Relaxed structures from a DFT study of Si on Hf's site near the interface of amorphous HfO2 on amorphous InGaZnO4

They can include metastable forms and reference structures, such as a clean host or a free molecule. Learned potentials proposed many of the starting structures, and made any amorphous part.

A periodic cell (Ga20Hf39In20O160SiZn20, charge +2), relaxed in r2SCAN:
260
Lattice="11 0 0 0 11 0 0 0 26.3517" pbc="T T T"
O 5.997 8.405 0.106
In 1.636 9.316 0.093
O 4.416 5.68 0.426
O 5.208 0.062 0.46
O 3.342 8.234 0.623
Ga 0.83 4.223 0.799
O 10.296 5.424 0.765
Zn 5.238 2 1.01
In 9.038 2.409 1.087
O 0.083 7.956 1.137
O 7.777 9.727 1.374
O 0.524 10.519 1.413
Zn 6.982 7.499 1.562
O 7.182 5.409 1.742
In 4.734 9.501 1.743
O 1.812 5.441 1.922
In 9.751 9.537 1.896
In 1.843 1.019 1.963
Zn 7.245 0.455 2.091
O 6.852 2.423 2.13
O 3.706 2.079 2.217
O 1.001 2.951 2.215
In 3.662 6.523 2.2
Ga 9 5.558 2.26
O 8.751 7.464 2.385
Ga 0.696 6.829 2.478
O 9.166 0.904 2.754
O 9.255 3.738 2.779
O 5.349 7.738 2.76
O 3.121 10.4 2.782
Zn 2.921 3.681 2.97
Zn 6.226 4.115 2.951
O 2.014 7.868 3.133
O 4.506 4.807 3.447
O 5.854 10.807 3.378
O 10.5 5.984 3.626
Zn 4.208 0.84 3.714
Ga 1.647 9.571 3.738
In 0.131 3.935 3.915
O 10.48 9.286 3.909
Zn 8.251 2.4 3.999
O 1.219 0.515 4.08
In 10.196 0.353 4.642
O 7.703 5.985 4.558
In 9.162 7.603 4.552
O 2.022 4.036 4.681
In 5.833 7.184 4.733
O 6.746 3.263 4.949
O 3.718 6.833 4.94
Ga 6.824 10.377 4.877
O 7.329 8.662 4.966
O 10.206 2.622 5.226
O 8.173 0.651 5.291
O 3.726 1.671 5.369
O 2.16 9.432 5.532
In 3.692 4.83 5.584
Ga 7.274 4.78 5.879
In 2.034 0.612 6.149
Zn 5.398 2.129 6.081
Ga 3.065 7.971 6.191
O 5.948 0.078 6.344
O 5.665 5.59 6.313
O 9.949 7.52 6.492
O 10.994 10.724 6.514
O 4.812 8.447 6.756
Zn 0.434 8.775 6.851
Ga 10.628 3.046 6.99
Ga 7.728 0.958 7.14
O 0.077 4.767 7.425
O 8.354 4.862 7.374
O 1.853 7.401 7.425
Ga 4.882 10.119 7.52
O 1.003 1.917 7.635
O 3.309 4.488 7.6
Ga 9.758 6.096 7.602
O 6.47 2.269 7.675
Zn 5.613 6.927 7.748
O 9.193 2.147 7.793
O 3.164 10.742 7.763
Zn 1.749 5.577 8.119
O 8.477 10.564 8.073
In 10.405 0.379 8.471
O 7.253 7.236 8.703
O 0.611 9.532 8.849
In 7.805 3.47 8.935
O 5.787 10.42 9.064
Zn 2.031 2.264 9.197
Ga 4.212 4.523 9.289
O 4.544 6.428 9.273
O 10.282 6.674 9.332
In 7.585 9.168 9.279
Ga 2.386 9.995 9.302
Zn 5.499 1.394 9.459
O 3.942 2.664 9.567
O 6.113 4.46 10.034
O 3.678 8.896 9.982
O 2.412 5.398 10.12
Ga 10.912 8.329 10.093
O 2.159 0.463 10.327
O 7.187 1.95 10.266
O 10.098 0.93 10.431
Ga 3.175 7.142 10.542
O 9.048 3.967 10.576
In 6.352 6.581 10.575
O 9.293 9.033 10.618
Ga 9.647 5.692 10.78
O 1.347 2.755 10.97
O 1.422 7.926 11.078
O 6.504 8.766 11.101
Ga 4.939 9.846 11.099
O 5.085 0.672 11.328
In 8.307 0.646 11.37
Zn 0.649 0.622 11.589
In 3.407 1.83 11.6
Ga 1.718 4.411 11.649
O 8.204 6.428 11.627
Zn 6.755 3.332 11.706
O 0.011 5.22 11.915
O 4.561 6.747 11.889
O 3.516 3.916 12.135
In 9.87 3.234 12.444
In 8.594 8.448 12.566
O 0.288 9.964 12.587
O 4.216 9.41 12.759
O 7.928 2.178 12.886
Ga 4.474 5.224 12.889
Ga 1.071 8.345 12.968
O 8.117 10.514 13.054
O 10.781 1.572 13.225
O 6.204 4.536 13.159
O 2.67 1.023 13.36
O 2.019 6.708 13.447
O 10.405 7.492 13.362
Zn 5.507 8.221 13.426
O 1.202 3.931 13.593
Zn 7.786 5.796 13.702
O 7.208 7.614 13.822
O 9.396 4.602 13.999
Zn 10.255 10.729 13.962
Hf 0.229 5.731 14.12
Zn 3.314 10.324 14.154
Hf 1.443 2.14 14.469
Hf 7.445 1.005 14.634
O 4.259 5.524 14.715
O 1.867 8.877 14.746
O 5.672 2.297 15.074
Hf 2.993 7.139 15.254
O 4.704 8.23 15.269
Hf 5.694 4.269 15.38
O 8.98 10.91 15.43
O 0.683 0.339 15.542
O 8.452 2.394 15.732
O 7.352 5.261 15.708
O 6.094 10.894 15.713
O 1.649 5.662 15.821
O 2.89 2.634 15.861
O 10.2 6.04 15.912
O 0.126 2.817 15.95
O 3.403 10.736 16.071
Hf 9.191 4.302 16.212
Hf 4.53 1.313 16.525
Hf 10.021 1.196 16.594
Hf 5.787 9.11 16.703
Hf 1.333 9.76 16.691
O 7.522 8.248 16.782
O 2.412 7.866 17.139
O 10.822 8.311 17.087
O 5.402 4.331 17.324
Hf 0.605 6.443 17.409
Hf 1.763 3.371 17.489
O 10.862 4.338 17.675
O 5.088 7.465 17.872
O 10.461 10.643 17.864
O 5.896 1.525 18.044
O 8.287 4.651 17.996
Hf 9.026 8.872 17.991
Hf 6.67 6.127 18.076
O 9.339 2.034 18.322
O 3.502 2.293 18.263
O 2.255 10.287 18.352
O 2.106 5.17 18.539
O 5.074 9.971 18.514
O 7.954 10.487 18.538
O 1.064 1.983 18.691
O 8.096 7.29 19.028
Hf 3.515 8.527 18.986
Hf 5.278 3.282 19.163
O 10.598 6.149 19.245
Hf 9.739 3.861 19.318
Hf 2.588 0.881 19.647
O 5.794 5.383 19.647
Hf 6.273 0.26 19.674
Hf 9.594 0.479 19.657
O 1.639 7.807 19.696
O 9.934 8.921 19.987
O 6.899 2.716 20.21
O 4.604 1.304 20.376
Hf 1.364 5.783 20.352
O 4.222 7.633 20.635
O 2.905 9.959 20.644
O 0.401 0.217 20.678
O 4.136 3.844 20.746
O 0.443 4.011 20.713
O 8.706 4.954 20.654
Hf 9.28 6.918 20.659
O 9.602 2.283 20.806
O 8.033 0.148 20.924
Hf 0.814 9.151 21.068
O 2.285 1.946 21.408
O 5.886 9.858 21.376
Hf 4.633 5.745 21.538
O 0.102 6.987 21.73
Hf 0.379 2.249 21.771
Hf 7.644 3.634 21.872
O 2.529 5.897 21.945
O 7.934 7.731 21.905
O 6.443 5.235 22.22
Hf 4.172 2.361 22.272
Hf 4.074 9.191 22.263
Hf 7.656 9.686 22.295
O 2.064 8.593 22.583
O 10.148 9.467 22.711
O 4.039 0.223 22.842
O 6.167 2.479 22.889
O 4.982 7.366 23.088
O 4.129 4.284 23.167
O 8.667 5.206 23.218
O 1.001 0.603 23.409
O 8.708 2.673 23.416
Hf 1.467 6.856 23.462
O 0.372 3.166 23.569
Hf 7.197 6.648 23.591
O 8.448 10.942 23.867
O 7.054 8.746 24.048
Si 9.872 10.165 24.125
O 3.326 2.17 24.3
O 0.04 0.321 24.52
O 6.109 0.296 24.54
Hf 9.725 4.137 24.484
O 0.013 5.782 24.528
O 3.885 9.266 24.524
Hf 7.19 2.026 24.639
O 2.946 6.236 24.687
Hf 4.118 0.222 24.848
O 5.834 5.777 24.856
O 0.78 8.215 24.905
Hf 1.377 2.028 25.003
Hf 3.97 4.345 25.122
O 8.368 6.688 25.349
Hf 4.52 7.401 25.292
O 9.465 9.33 25.496
O 5.563 3.045 25.727
Hf 7.263 9.98 25.695
O 8.2 3.619 25.791
Hf 10.206 7.153 25.797
O 2.179 3.706 25.966
O 2.347 0.455 26.078
O 10.758 2.832 26.154
O 7.981 0.956 26.278
Zn 6.725 4.875 26.316

A periodic cell (Ga20Hf39In20O160SiZn20, charge +2), relaxed in r2SCAN:
260
Lattice="11 0 0 0 11 0 0 0 26.3517" pbc="T T T"
O 7.932 0.919 0.023
In 1.586 9.428 0.002
O 6.056 8.361 0.155
O 5.26 0.063 0.436
O 4.42 5.681 0.434
O 3.356 8.299 0.592
Ga 0.843 4.178 0.697
O 10.301 5.371 0.788
Zn 5.201 2.01 0.993
In 9.043 2.461 1.056
O 0.197 7.854 1.173
O 7.642 9.753 1.64
Zn 7.007 7.606 1.711
In 4.736 9.556 1.747
O 7.215 5.477 1.759
In 9.752 9.437 1.822
O 0.741 10.301 1.778
In 1.912 1.052 1.944
O 1.873 5.37 1.886
Zn 7.244 0.562 2.083
O 6.812 2.492 2.06
O 0.914 2.908 2.12
O 3.727 2.161 2.248
In 3.675 6.595 2.183
Ga 9.047 5.56 2.299
O 8.79 7.458 2.409
Ga 0.775 6.761 2.518
O 9.153 0.985 2.744
O 9.222 3.745 2.791
O 5.337 7.801 2.804
Zn 2.933 3.797 2.879
Zn 6.234 4.15 2.905
O 3.209 10.467 2.857
O 2.078 7.833 3.163
O 4.552 4.863 3.444
O 5.872 10.948 3.398
O 10.531 5.955 3.641
Ga 1.62 9.609 3.566
Zn 4.217 0.935 3.764
In 0.144 3.875 3.864
O 10.39 9.281 3.908
O 1.22 0.603 4.093
Zn 8.304 2.427 4.057
In 10.199 0.33 4.596
O 2.035 4.046 4.609
O 7.696 6.002 4.572
In 9.147 7.625 4.577
In 5.803 7.18 4.766
Ga 6.832 10.393 4.851
O 6.768 3.253 4.973
O 3.709 6.793 4.969
O 7.295 8.667 4.972
O 10.184 2.642 5.223
O 8.193 0.639 5.3
O 3.725 1.739 5.428
O 2.088 9.433 5.436
In 3.696 4.783 5.572
Ga 7.276 4.788 5.884
In 2.018 0.599 6.105
Zn 5.426 2.137 6.089
Ga 3.014 7.998 6.118
O 5.962 0.073 6.348
O 5.658 5.564 6.336
O 9.929 7.524 6.511
O 10.966 10.727 6.505
O 4.774 8.444 6.733
Zn 0.419 8.792 6.802
Ga 10.622 3.051 6.981
Ga 7.737 0.941 7.134
O 0.08 4.766 7.436
O 8.356 4.856 7.382
O 1.841 7.431 7.403
Ga 4.874 10.112 7.495
O 0.993 1.913 7.617
O 3.296 4.482 7.599
Ga 9.76 6.089 7.604
O 6.463 2.233 7.714
Zn 5.565 6.93 7.741
O 3.146 10.715 7.726
O 9.186 2.148 7.79
Zn 1.756 5.606 8.084
O 8.466 10.572 8.114
In 10.409 0.384 8.459
O 7.219 7.228 8.693
O 0.593 9.531 8.846
In 7.805 3.46 8.935
O 5.755 10.393 9.073
Zn 2.037 2.259 9.159
Ga 4.205 4.514 9.279
O 4.534 6.421 9.288
O 10.256 6.678 9.339
In 7.588 9.143 9.276
Ga 2.371 9.984 9.268
Zn 5.511 1.392 9.438
O 3.947 2.647 9.551
O 6.106 4.446 10.017
O 3.651 8.887 9.983
O 2.403 5.399 10.105
Ga 10.902 8.328 10.085
O 2.161 0.452 10.302
O 7.181 1.933 10.284
O 10.103 0.944 10.424
Ga 3.16 7.132 10.541
O 9.03 3.965 10.581
In 6.346 6.558 10.565
O 9.284 9.035 10.626
Ga 9.64 5.688 10.785
O 1.361 2.748 10.941
Ga 4.948 9.835 11.026
O 1.41 7.915 11.075
O 6.491 8.74 11.101
O 5.069 0.663 11.295
In 8.327 0.623 11.37
Zn 0.656 0.605 11.569
In 3.389 1.833 11.577
Ga 1.719 4.406 11.624
O 8.194 6.427 11.634
Zn 6.755 3.311 11.711
O 0.017 5.209 11.898
O 4.557 6.774 11.909
O 3.524 3.926 12.096
In 9.877 3.211 12.422
In 8.608 8.443 12.58
O 0.284 9.955 12.576
O 4.289 9.485 12.758
O 7.944 2.157 12.885
Ga 4.465 5.227 12.887
Ga 1.07 8.336 12.961
O 8.086 10.493 13.047
O 6.189 4.525 13.126
O 10.804 1.559 13.203
O 2.675 1.012 13.339
O 10.41 7.48 13.344
O 2.035 6.709 13.439
Zn 5.525 8.238 13.403
O 1.224 3.92 13.571
Zn 7.765 5.778 13.668
O 7.21 7.618 13.843
O 9.413 4.59 13.959
Zn 10.299 10.726 13.978
Hf 0.248 5.718 14.099
Zn 3.298 10.319 14.155
Hf 1.453 2.134 14.46
Hf 7.455 0.98 14.633
O 4.26 5.511 14.713
O 1.875 8.873 14.73
O 5.681 2.265 15.064
O 4.738 8.219 15.247
Hf 3.003 7.133 15.258
Hf 5.683 4.242 15.388
O 9.004 10.903 15.412
O 0.699 0.327 15.538
O 7.359 5.209 15.614
O 8.462 2.372 15.727
O 6.123 10.852 15.73
O 2.906 2.631 15.838
O 1.656 5.654 15.805
O 0.128 2.81 15.927
O 10.205 6.043 15.865
Hf 9.19 4.296 16.142
O 3.41 10.722 16.058
Hf 4.532 1.286 16.513
Hf 10.034 1.179 16.601
Hf 5.838 9.065 16.734
Hf 1.316 9.738 16.708
O 7.525 8.115 16.939
O 2.401 7.866 17.122
O 10.799 8.298 17.113
O 5.418 4.293 17.328
Hf 0.58 6.433 17.396
Hf 1.77 3.385 17.458
O 10.863 4.365 17.627
O 8.286 4.673 17.91
O 5.059 7.428 17.853
O 10.477 10.626 17.867
O 5.861 1.467 18.046
Hf 6.731 6.146 18.152
Hf 9.061 8.799 18.166
O 9.327 2.008 18.319
O 3.482 2.302 18.253
O 2.293 10.273 18.33
O 2.1 5.179 18.518
O 5.145 9.916 18.539
O 1.03 2.006 18.637
O 7.985 10.452 18.618
Hf 3.542 8.527 18.991
Hf 5.236 3.231 19.14
Hf 9.752 3.838 19.247
O 10.564 6.215 19.247
O 8.075 7.244 19.213
Hf 9.654 0.469 19.687
Hf 2.531 0.855 19.654
O 5.793 5.343 19.679
O 1.67 7.817 19.685
Hf 6.323 0.266 19.753
O 9.975 8.91 20.043
O 6.854 2.522 20.172
Hf 1.399 5.85 20.329
O 4.553 1.258 20.352
O 8.555 4.841 20.477
O 0.508 0.172 20.56
O 0.359 4.15 20.636
O 4.268 7.611 20.64
O 2.961 9.938 20.64
O 9.612 2.308 20.795
O 4.17 3.82 20.766
Hf 9.28 6.718 20.845
O 8.123 0.143 21.009
Hf 0.821 9.148 21.088
O 2.252 2.007 21.35
O 5.973 9.89 21.469
Hf 4.657 5.71 21.552
O 0.158 6.988 21.749
Hf 0.381 2.455 21.789
Hf 7.616 3.524 21.773
O 2.571 5.869 21.929
O 7.997 7.819 21.932
Hf 4.123 2.32 22.258
O 6.478 5.16 22.27
Hf 4.128 9.161 22.261
Hf 7.769 9.748 22.462
O 2.118 8.591 22.614
O 10.324 9.547 22.718
O 4.155 0.207 22.811
O 6.16 2.385 22.835
O 8.906 5.405 22.849
O 5.063 7.364 23.085
O 0.157 0.983 23.22
O 4.131 4.196 23.233
O 8.637 2.803 23.39
O 0.4 3.406 23.542
Hf 7.26 6.63 23.534
Hf 1.486 6.838 23.485
Si 10.337 10.707 23.856
O 8.709 10.96 24.016
O 3.027 1.895 24.069
O 7.217 8.654 24.151
Hf 9.659 4.321 24.418
O 6.253 0.147 24.452
O 3.974 9.317 24.524
Hf 7.167 1.977 24.612
O 0.079 5.783 24.565
O 3.011 6.249 24.678
Hf 4.222 0.281 24.878
Hf 1.157 1.829 24.914
O 5.868 5.794 24.87
O 0.784 8.133 24.944
Hf 3.952 4.367 25.186
O 8.5 6.21 25.203
Hf 4.561 7.439 25.301
O 0.165 10.851 25.271
O 5.333 2.721 25.529
O 8.103 3.572 25.757
Hf 7.386 9.897 25.813
O 2.193 3.58 25.903
Hf 10.235 7.157 25.872
O 10.678 2.847 26.034
O 9.184 8.918 26.087
O 2.464 0.519 26.185
Zn 6.996 5.129 26.261

A periodic cell (Ga20Hf39In20O160SiZn20, charge +2), relaxed in r2SCAN:
260
Lattice="11 0 0 0 11 0 0 0 26.3517" pbc="T T T"
O 6.075 8.421 0.081
O 2.417 1.141 0.203
In 1.625 9.083 0.294
O 4.439 5.679 0.412
O 5.133 0.118 0.473
O 3.46 8.221 0.622
Ga 0.848 4.223 0.739
O 10.308 5.434 0.807
Zn 5.152 2.027 1.028
In 9.05 2.453 1.076
O 0.016 7.907 1.166
O 7.85 9.709 1.34
Zn 7.02 7.604 1.619
O 7.213 5.475 1.732
O 0.737 10.357 1.741
In 4.747 9.572 1.766
O 1.862 5.438 1.88
Zn 7.254 0.468 1.969
In 9.784 9.56 1.978
O 6.852 2.452 2.107
In 1.847 1.109 2.248
O 0.926 2.995 2.201
In 3.708 6.571 2.168
Ga 9.001 5.585 2.339
O 3.751 2.189 2.377
Ga 0.703 6.769 2.492
O 8.765 7.492 2.47
O 9.189 0.894 2.728
O 9.217 3.743 2.806
Zn 6.195 4.155 2.837
O 5.37 7.805 2.77
Zn 2.923 3.83 2.938
O 3.189 10.445 2.92
O 2.015 7.896 3.022
O 5.921 10.86 3.349
O 4.553 4.913 3.44
O 10.517 5.974 3.666
Ga 1.611 9.589 3.683
Zn 4.292 0.89 3.795
Zn 8.14 2.383 3.929
In 0.107 3.918 3.938
O 10.444 9.309 3.994
O 1.189 0.576 4.191
O 2.021 4.103 4.65
O 7.709 5.984 4.557
In 9.143 7.625 4.607
In 10.162 0.389 4.695
In 5.811 7.178 4.728
O 3.686 6.855 4.937
Ga 6.822 10.386 4.872
O 6.708 3.257 4.968
O 7.299 8.665 5.001
O 8.146 0.682 5.288
O 10.211 2.625 5.264
O 3.703 1.69 5.435
O 2.078 9.411 5.51
In 3.686 4.853 5.588
Ga 7.261 4.775 5.866
Zn 5.377 2.163 6.112
In 2.018 0.607 6.192
Ga 3.035 7.993 6.188
O 5.932 0.086 6.336
O 5.655 5.603 6.306
O 9.934 7.532 6.53
O 10.964 10.741 6.555
O 4.786 8.455 6.752
Zn 0.422 8.793 6.847
Ga 10.619 3.053 7.02
Ga 7.71 0.974 7.141
O 8.336 4.866 7.37
O 1.847 7.416 7.447
O 0.064 4.775 7.45
Ga 4.873 10.124 7.515
O 3.299 4.492 7.601
Ga 9.738 6.096 7.619
O 0.988 1.923 7.67
O 6.45 2.271 7.698
Zn 5.592 6.94 7.74
O 9.174 2.155 7.808
O 3.145 10.714 7.769
Zn 1.742 5.589 8.118
O 8.454 10.581 8.081
In 10.384 0.39 8.498
O 7.239 7.236 8.692
In 7.79 3.481 8.935
O 0.594 9.546 8.864
O 5.769 10.422 9.066
Zn 2.023 2.264 9.218
Ga 4.2 4.524 9.287
O 4.532 6.429 9.268
O 10.263 6.682 9.342
In 7.57 9.166 9.266
Ga 2.371 9.985 9.316
Zn 5.488 1.397 9.459
O 3.93 2.665 9.577
O 6.099 4.462 10.032
O 3.673 8.892 9.983
O 2.41 5.391 10.124
Ga 10.894 8.336 10.092
O 2.165 0.459 10.342
O 7.175 1.957 10.265
O 10.083 0.955 10.455
Ga 3.167 7.14 10.537
O 9.042 3.97 10.568
In 6.342 6.58 10.563
O 9.274 9.048 10.613
Ga 9.64 5.692 10.784
O 1.328 2.746 10.99
O 1.414 7.931 11.063
O 6.496 8.762 11.094
Ga 4.934 9.847 11.089
O 5.091 0.671 11.336
In 8.279 0.634 11.357
Zn 0.645 0.629 11.595
In 3.41 1.823 11.611
O 8.191 6.425 11.622
Zn 6.743 3.324 11.703
Ga 1.716 4.406 11.651
O 0.01 5.213 11.907
O 4.556 6.746 11.883
O 3.507 3.907 12.142
In 9.872 3.211 12.412
In 8.576 8.447 12.557
O 0.277 9.965 12.571
O 4.207 9.406 12.747
O 7.922 2.171 12.875
Ga 4.467 5.223 12.878
Ga 1.067 8.347 12.948
O 8.086 10.508 13.042
O 6.193 4.528 13.148
O 10.774 1.571 13.245
O 10.396 7.493 13.331
O 2.675 1.028 13.376
O 2.018 6.707 13.416
Zn 5.501 8.215 13.408
O 1.193 3.927 13.599
Zn 7.774 5.786 13.677
O 7.198 7.606 13.815
O 9.393 4.586 13.973
Zn 10.249 10.719 13.954
Hf 0.221 5.734 14.09
Zn 3.312 10.318 14.142
Hf 1.439 2.143 14.477
Hf 7.426 0.996 14.607
O 4.25 5.522 14.704
O 1.86 8.873 14.724
O 5.656 2.291 15.052
Hf 2.988 7.143 15.227
O 4.7 8.229 15.251
Hf 5.677 4.261 15.367
O 8.953 10.888 15.409
O 0.662 0.318 15.523
O 8.443 2.385 15.703
O 7.342 5.246 15.674
O 6.07 10.889 15.684
O 1.634 5.681 15.78
O 2.874 2.643 15.88
O 10.178 6.044 15.875
O 0.141 2.775 15.991
O 3.382 10.729 16.059
Hf 9.174 4.298 16.165
Hf 4.519 1.303 16.507
Hf 9.99 1.172 16.567
Hf 5.79 9.107 16.68
Hf 1.34 9.763 16.676
O 7.54 8.291 16.75
O 2.414 7.872 17.12
O 10.814 8.323 17.055
O 5.398 4.314 17.316
Hf 0.587 6.449 17.359
Hf 1.743 3.36 17.527
O 10.852 4.357 17.637
O 5.098 7.453 17.848
O 10.477 10.657 17.863
O 5.885 1.505 18.019
O 8.267 4.646 17.953
Hf 9.029 8.879 17.978
Hf 6.647 6.111 18.083
O 3.486 2.256 18.25
O 9.354 2.039 18.294
O 2.248 10.307 18.343
O 2.105 5.177 18.5
O 5.082 9.957 18.497
O 7.973 10.508 18.53
O 1.068 2.075 18.892
O 8.089 7.29 18.996
Hf 3.521 8.532 18.965
Hf 5.269 3.246 19.146
O 10.602 6.185 19.193
Hf 9.704 3.89 19.257
O 5.781 5.351 19.642
Hf 6.302 0.244 19.674
Hf 9.605 0.49 19.651
Hf 2.64 0.854 19.658
O 1.631 7.848 19.672
O 9.924 8.939 19.984
O 6.897 2.668 20.172
Hf 1.4 5.878 20.31
O 4.622 1.281 20.351
O 0.424 4.119 20.645
O 8.68 4.958 20.613
Hf 9.297 6.906 20.616
O 4.202 7.578 20.591
O 2.943 9.941 20.63
O 0.377 0.229 20.745
O 4.13 3.799 20.74
O 9.571 2.337 20.768
O 8.063 0.165 20.927
Hf 0.796 9.158 21.101
O 5.967 9.8 21.331
O 2.318 1.854 21.444
Hf 4.633 5.696 21.532
Hf 0.431 2.377 21.556
O 0.121 7 21.698
Hf 7.665 3.566 21.836
O 2.531 5.857 21.932
O 7.972 7.704 21.871
O 6.449 5.159 22.19
Hf 4.147 9.145 22.219
Hf 4.184 2.328 22.275
Hf 7.755 9.669 22.287
O 2.094 8.581 22.581
O 10.223 9.444 22.707
O 4.171 0.168 22.779
O 6.18 2.424 22.862
O 5.061 7.3 23.011
O 4.129 4.223 23.196
O 8.69 5.169 23.176
O 8.679 2.629 23.405
O 0.384 3.046 23.442
Hf 7.209 6.604 23.499
Hf 1.5 6.84 23.469
O 8.522 10.887 23.856
O 7.105 8.687 24.004
Si 10.024 10.24 24.114
O 3.19 1.977 24.174
O 0.114 0.377 24.411
Hf 9.749 4.055 24.41
O 4.039 9.223 24.428
O 6.218 0.214 24.544
O 0.019 5.727 24.499
Hf 7.153 2.022 24.659
O 3.016 6.276 24.653
Hf 4.232 0.184 24.776
O 5.87 5.755 24.831
Hf 1.305 1.937 24.939
O 0.848 8.116 24.97
Hf 3.994 4.365 25.164
O 8.359 6.629 25.338
Hf 4.612 7.41 25.269
O 9.559 9.296 25.45
O 5.453 2.888 25.64
Hf 7.429 9.914 25.632
O 2.326 10.923 25.74
O 8.197 3.628 25.756
Hf 10.212 7.106 25.778
O 2.158 3.746 25.857
O 10.74 2.869 26.083
Zn 7.04 5.157 26.222
O 8.007 0.959 26.287
